Relaxed structures from a DFT study of the reaction GeH4(g) → GeH3* + H* (dissociative adsorption) at the two atoms of one dimer (bare Si and bare Si) on clean Si(001)-2×1, with one P atom in the nearest like top site that isn't bonded to the site

They can include metastable forms and reference structures, such as a clean host or a free molecule. Learned potentials proposed many of the starting structures, and made any amorphous part.

A slab (GeH36PSi111, net moment 1 μB), relaxed in r2SCAN+rVV10 with the first 64 atoms held:
149
Lattice="15.3748 0 0 0 15.3748 0 0 0 25" pbc="T T F"
H 1.922 0.789 6
H 5.766 0.789 6
H 9.609 0.789 6
H 13.453 0.789 6
H 1.922 3.055 6
H 5.766 3.055 6
H 9.609 3.055 6
H 13.453 3.055 6
H 1.922 4.633 6
H 5.766 4.633 6
H 9.609 4.633 6
H 13.453 4.633 6
H 1.922 6.899 6
H 5.766 6.899 6
H 9.609 6.899 6
H 13.453 6.899 6
H 1.922 8.476 6
H 5.766 8.476 6
H 9.609 8.476 6
H 13.453 8.476 6
H 1.922 10.742 6
H 5.766 10.742 6
H 9.609 10.742 6
H 13.453 10.742 6
H 1.922 12.32 6
H 5.766 12.32 6
H 9.609 12.32 6
H 13.453 12.32 6
H 1.922 14.586 6
H 5.766 14.586 6
H 9.609 14.586 6
H 13.453 14.586 6
Si 1.922 1.922 6.968
Si 5.766 1.922 6.968
Si 9.609 1.922 6.968
Si 13.453 1.922 6.968
Si 1.922 5.766 6.968
Si 5.766 5.766 6.968
Si 9.609 5.766 6.968
Si 13.453 5.766 6.968
Si 1.922 9.609 6.968
Si 5.766 9.609 6.968
Si 9.609 9.609 6.968
Si 13.453 9.609 6.968
Si 1.922 13.453 6.968
Si 5.766 13.453 6.968
Si 9.609 13.453 6.968
Si 13.453 13.453 6.968
Si 0 1.922 8.327
Si 3.844 1.922 8.327
Si 7.687 1.922 8.327
Si 11.531 1.922 8.327
Si 0 5.766 8.327
Si 3.844 5.766 8.327
Si 7.687 5.766 8.327
Si 11.531 5.766 8.327
Si 0 9.609 8.327
Si 3.844 9.609 8.327
Si 7.687 9.609 8.327
Si 11.531 9.609 8.327
Si 0 13.453 8.327
Si 3.844 13.453 8.327
Si 7.687 13.453 8.327
Si 11.531 13.453 8.327
Si 3.871 0.003 9.69
Si 7.632 0.001 9.686
Si 15.323 -0.001 9.681
Si 3.895 3.844 9.677
Si 7.648 3.844 9.667
Si 11.589 3.844 9.67
Si 15.362 3.844 9.682
Si 3.872 7.684 9.69
Si 7.633 7.687 9.687
Si 11.554 7.69 9.681
Si 15.323 7.688 9.681
Si 3.903 11.531 9.685
Si 7.671 11.531 9.691
Si 11.58 11.531 9.694
Si 15.353 11.531 9.692
Si 11.554 15.373 9.681
Si 1.949 3.843 10.949
Si 9.621 3.844 10.9
Si 1.901 7.689 10.944
Si 9.594 7.705 10.945
Si 1.948 11.531 10.949
Si 1.901 15.372 10.945
Si 9.593 15.357 10.943
Si 9.629 11.531 10.972
Si 5.776 3.843 11.131
Si 13.475 3.844 11.125
Si 13.432 7.701 11.133
Si 5.79 11.53 11.144
Si 13.432 15.362 11.132
Si 5.751 0.006 11.156
Si 5.751 7.681 11.157
Si 13.47 11.531 11.152
Si 9.576 1.928 12.21
Si 9.577 5.758 12.211
Si 1.929 1.919 12.269
Si 1.928 5.768 12.269
Si 1.917 9.607 12.273
Si 9.597 9.608 12.302
Si 1.918 13.454 12.275
Si 9.595 13.455 12.3
Si 13.487 1.922 12.52
Si 13.486 5.766 12.52
Si 5.775 1.943 12.56
Si 5.775 5.744 12.56
Si 5.761 9.61 12.556
Si 13.446 9.606 12.563
Si 5.762 13.452 12.555
Si 13.447 13.456 12.562
Si 11.425 1.882 13.709
Si 11.425 5.808 13.711
Si 0.116 1.807 13.805
Si 7.842 1.922 13.767
Si 3.74 2.026 13.807
Si 3.74 5.662 13.806
Si 7.842 5.764 13.767
Si 0.116 5.881 13.805
Si 0.103 9.501 13.805
Si 7.776 9.491 13.821
Si 3.733 9.716 13.804
Si 11.417 9.713 13.82
Si 3.734 13.346 13.805
Si 11.417 13.348 13.819
Si 0.103 13.561 13.807
Si 7.776 13.572 13.82
Si 0.986 3.844 14.522
Si 2.857 7.69 14.542
Si 0.981 11.531 14.536
Si 2.859 15.373 14.543
Si 10.511 3.844 14.59
Si 10.479 7.731 14.591
Si 8.631 11.531 14.576
Si 10.472 15.33 14.576
P 8.289 3.843 15.014
Si 8.25 0.073 15.235
Si 8.251 7.612 15.234
Si 10.864 11.532 15.241
Si 3.2 3.844 15.251
Si 0.629 7.691 15.271
Si 3.203 11.531 15.259
Si 0.63 15.371 15.272
H 13.494 3.841 16.171
H 11.033 3.845 16.349
Ge 12.381 3.821 17.205
H 12.314 2.529 17.994
H 12.32 5.078 18.05

A slab (GeH36PSi111, net moment 1 μB), relaxed in r2SCAN+rVV10 with the first 64 atoms held:
149
Lattice="15.3748 0 0 0 15.3748 0 0 0 25" pbc="T T F"
H 1.922 0.789 6
H 5.766 0.789 6
H 9.609 0.789 6
H 13.453 0.789 6
H 1.922 3.055 6
H 5.766 3.055 6
H 9.609 3.055 6
H 13.453 3.055 6
H 1.922 4.633 6
H 5.766 4.633 6
H 9.609 4.633 6
H 13.453 4.633 6
H 1.922 6.899 6
H 5.766 6.899 6
H 9.609 6.899 6
H 13.453 6.899 6
H 1.922 8.476 6
H 5.766 8.476 6
H 9.609 8.476 6
H 13.453 8.476 6
H 1.922 10.742 6
H 5.766 10.742 6
H 9.609 10.742 6
H 13.453 10.742 6
H 1.922 12.32 6
H 5.766 12.32 6
H 9.609 12.32 6
H 13.453 12.32 6
H 1.922 14.586 6
H 5.766 14.586 6
H 9.609 14.586 6
H 13.453 14.586 6
Si 1.922 1.922 6.968
Si 5.766 1.922 6.968
Si 9.609 1.922 6.968
Si 13.453 1.922 6.968
Si 1.922 5.766 6.968
Si 5.766 5.766 6.968
Si 9.609 5.766 6.968
Si 13.453 5.766 6.968
Si 1.922 9.609 6.968
Si 5.766 9.609 6.968
Si 9.609 9.609 6.968
Si 13.453 9.609 6.968
Si 1.922 13.453 6.968
Si 5.766 13.453 6.968
Si 9.609 13.453 6.968
Si 13.453 13.453 6.968
Si 0 1.922 8.327
Si 3.844 1.922 8.327
Si 7.687 1.922 8.327
Si 11.531 1.922 8.327
Si 0 5.766 8.327
Si 3.844 5.766 8.327
Si 7.687 5.766 8.327
Si 11.531 5.766 8.327
Si 0 9.609 8.327
Si 3.844 9.609 8.327
Si 7.687 9.609 8.327
Si 11.531 9.609 8.327
Si 0 13.453 8.327
Si 3.844 13.453 8.327
Si 7.687 13.453 8.327
Si 11.531 13.453 8.327
Si 3.87 0.002 9.694
Si 7.629 0.001 9.685
Si 15.316 -0.001 9.681
Si 3.898 3.842 9.674
Si 7.662 3.842 9.675
Si 11.593 3.844 9.675
Si 15.351 3.845 9.689
Si 3.867 7.685 9.69
Si 7.639 7.687 9.681
Si 11.563 7.689 9.679
Si 15.313 7.687 9.683
Si 3.901 11.533 9.68
Si 7.671 11.533 9.685
Si 11.583 11.53 9.691
Si 15.345 11.53 9.692
Si 11.547 15.373 9.685
Si 1.895 0.001 10.943
Si 1.949 3.843 10.939
Si 9.633 3.84 10.917
Si 1.893 7.687 10.942
Si 9.6 7.693 10.932
Si 1.947 11.531 10.938
Si 9.582 15.37 10.948
Si 9.627 11.533 10.959
Si 5.78 3.835 11.124
Si 13.469 3.855 11.148
Si 5.756 7.678 11.142
Si 13.433 7.689 11.148
Si 5.79 11.541 11.134
Si 13.428 15.371 11.137
Si 5.752 0.011 11.159
Si 13.466 11.52 11.159
Si 9.59 1.93 12.237
Si 9.656 5.76 12.219
Si 1.928 1.924 12.27
Si 1.921 5.763 12.268
Si 1.917 9.611 12.267
Si 9.662 9.601 12.265
Si 1.923 13.451 12.267
Si 9.605 13.456 12.29
Si 13.464 1.924 12.536
Si 5.769 5.744 12.541
Si 5.751 9.612 12.528
Si 5.787 1.944 12.571
Si 13.43 5.77 12.566
Si 13.422 9.598 12.579
Si 5.77 13.455 12.558
Si 13.45 13.455 12.555
Si 7.852 5.643 13.706
Si 7.793 9.588 13.748
Si 0.11 1.816 13.804
Si 7.853 1.95 13.784
Si 3.746 2.037 13.808
Si 11.417 1.959 13.752
Si 3.741 5.649 13.799
Si 0.099 5.873 13.802
Si 11.382 5.86 13.802
Si 0.097 9.5 13.802
Si 11.388 9.573 13.842
Si 3.736 9.723 13.799
Si 3.738 13.347 13.803
Si 11.426 13.351 13.82
Si 0.107 13.556 13.803
Si 7.788 13.593 13.83
Si 2.86 0.005 14.536
Si 0.987 3.847 14.541
Si 2.864 7.686 14.524
Si 0.987 11.525 14.54
Si 8.731 11.578 14.554
Si 10.501 15.357 14.551
Si 8.717 7.623 14.677
Si 10.646 3.881 14.864
P 8.333 3.842 15.043
Si 8.285 0.085 15.222
Si 10.938 11.488 15.195
Si 3.213 3.846 15.27
Si 0.647 7.686 15.251
Si 10.993 7.694 15.268
Si 3.216 11.532 15.266
Si 0.636 15.373 15.256
H 5.791 6.277 16.347
H 7.915 7.575 16.361
H 5.776 8.789 16.631
Ge 6.455 7.479 16.992
H 6.688 7.315 18.483

A slab (GeH36PSi111, net moment 1 μB), relaxed in r2SCAN+rVV10 with the first 64 atoms held:
149
Lattice="15.3748 0 0 0 15.3748 0 0 0 25" pbc="T T F"
H 1.922 0.789 6
H 5.766 0.789 6
H 9.609 0.789 6
H 13.453 0.789 6
H 1.922 3.055 6
H 5.766 3.055 6
H 9.609 3.055 6
H 13.453 3.055 6
H 1.922 4.633 6
H 5.766 4.633 6
H 9.609 4.633 6
H 13.453 4.633 6
H 1.922 6.899 6
H 5.766 6.899 6
H 9.609 6.899 6
H 13.453 6.899 6
H 1.922 8.476 6
H 5.766 8.476 6
H 9.609 8.476 6
H 13.453 8.476 6
H 1.922 10.742 6
H 5.766 10.742 6
H 9.609 10.742 6
H 13.453 10.742 6
H 1.922 12.32 6
H 5.766 12.32 6
H 9.609 12.32 6
H 13.453 12.32 6
H 1.922 14.586 6
H 5.766 14.586 6
H 9.609 14.586 6
H 13.453 14.586 6
Si 1.922 1.922 6.968
Si 5.766 1.922 6.968
Si 9.609 1.922 6.968
Si 13.453 1.922 6.968
Si 1.922 5.766 6.968
Si 5.766 5.766 6.968
Si 9.609 5.766 6.968
Si 13.453 5.766 6.968
Si 1.922 9.609 6.968
Si 5.766 9.609 6.968
Si 9.609 9.609 6.968
Si 13.453 9.609 6.968
Si 1.922 13.453 6.968
Si 5.766 13.453 6.968
Si 9.609 13.453 6.968
Si 13.453 13.453 6.968
Si 0 1.922 8.327
Si 3.844 1.922 8.327
Si 7.687 1.922 8.327
Si 11.531 1.922 8.327
Si 0 5.766 8.327
Si 3.844 5.766 8.327
Si 7.687 5.766 8.327
Si 11.531 5.766 8.327
Si 0 9.609 8.327
Si 3.844 9.609 8.327
Si 7.687 9.609 8.327
Si 11.531 9.609 8.327
Si 0 13.453 8.327
Si 3.844 13.453 8.327
Si 7.687 13.453 8.327
Si 11.531 13.453 8.327
Si 3.87 0.002 9.691
Si 7.63 0 9.686
Si 15.313 0 9.682
Si 3.904 3.844 9.679
Si 7.663 3.843 9.678
Si 11.593 3.844 9.674
Si 15.36 3.844 9.687
Si 3.869 7.685 9.69
Si 7.625 7.688 9.681
Si 11.547 7.69 9.682
Si 15.313 7.688 9.68
Si 3.908 11.53 9.683
Si 7.671 11.531 9.686
Si 11.587 11.53 9.687
Si 15.354 11.531 9.689
Si 11.547 15.373 9.684
Si 1.894 0 10.939
Si 1.954 3.845 10.944
Si 9.635 3.846 10.919
Si 1.894 7.687 10.937
Si 9.581 7.698 10.937
Si 1.953 11.53 10.941
Si 9.586 15.368 10.95
Si 9.633 11.529 10.951
Si 5.785 3.845 11.135
Si 13.475 3.845 11.135
Si 13.425 7.692 11.135
Si 5.795 11.528 11.143
Si 13.474 11.531 11.147
Si 13.423 15.37 11.14
Si 5.75 0.009 11.156
Si 5.748 7.677 11.153
Si 9.587 1.932 12.238
Si 9.574 5.765 12.224
Si 1.925 1.921 12.269
Si 1.923 5.77 12.271
Si 1.921 9.607 12.266
Si 9.596 9.61 12.276
Si 9.605 13.449 12.281
Si 1.92 13.454 12.267
Si 13.459 1.925 12.541
Si 13.456 5.767 12.538
Si 5.782 1.942 12.565
Si 5.789 5.748 12.563
Si 5.774 9.605 12.553
Si 13.443 9.605 12.556
Si 5.766 13.451 12.551
Si 13.444 13.453 12.559
Si 11.389 5.754 13.726
Si 0.107 1.812 13.803
Si 3.743 2.033 13.806
Si 7.843 1.951 13.779
Si 11.41 1.953 13.76
Si 3.747 5.657 13.802
Si 7.847 5.761 13.781
Si 0.102 5.877 13.805
Si 0.104 9.501 13.8
Si 7.789 9.459 13.824
Si 3.741 9.717 13.798
Si 11.401 9.707 13.793
Si 3.736 13.348 13.801
Si 11.417 13.331 13.821
Si 0.103 13.562 13.803
Si 7.787 13.556 13.812
Si 2.856 0.004 14.537
Si 0.984 3.845 14.533
Si 2.866 7.687 14.537
Si 0.989 11.532 14.531
Si 10.495 15.342 14.545
Si 8.663 11.506 14.551
Si 10.533 7.713 14.674
Si 10.583 3.858 14.874
P 8.288 3.852 15.027
Si 8.283 0.063 15.192
Si 0.63 -0.001 15.264
Si 3.203 3.847 15.256
Si 8.241 7.606 15.277
Si 0.637 7.691 15.262
Si 3.211 11.531 15.255
Si 10.891 11.51 15.253
H 11.327 7.817 16.319
H 13.237 6.258 16.622
Ge 12.273 7.132 17.398
H 12.952 8.299 18.087
H 11.337 6.347 18.295
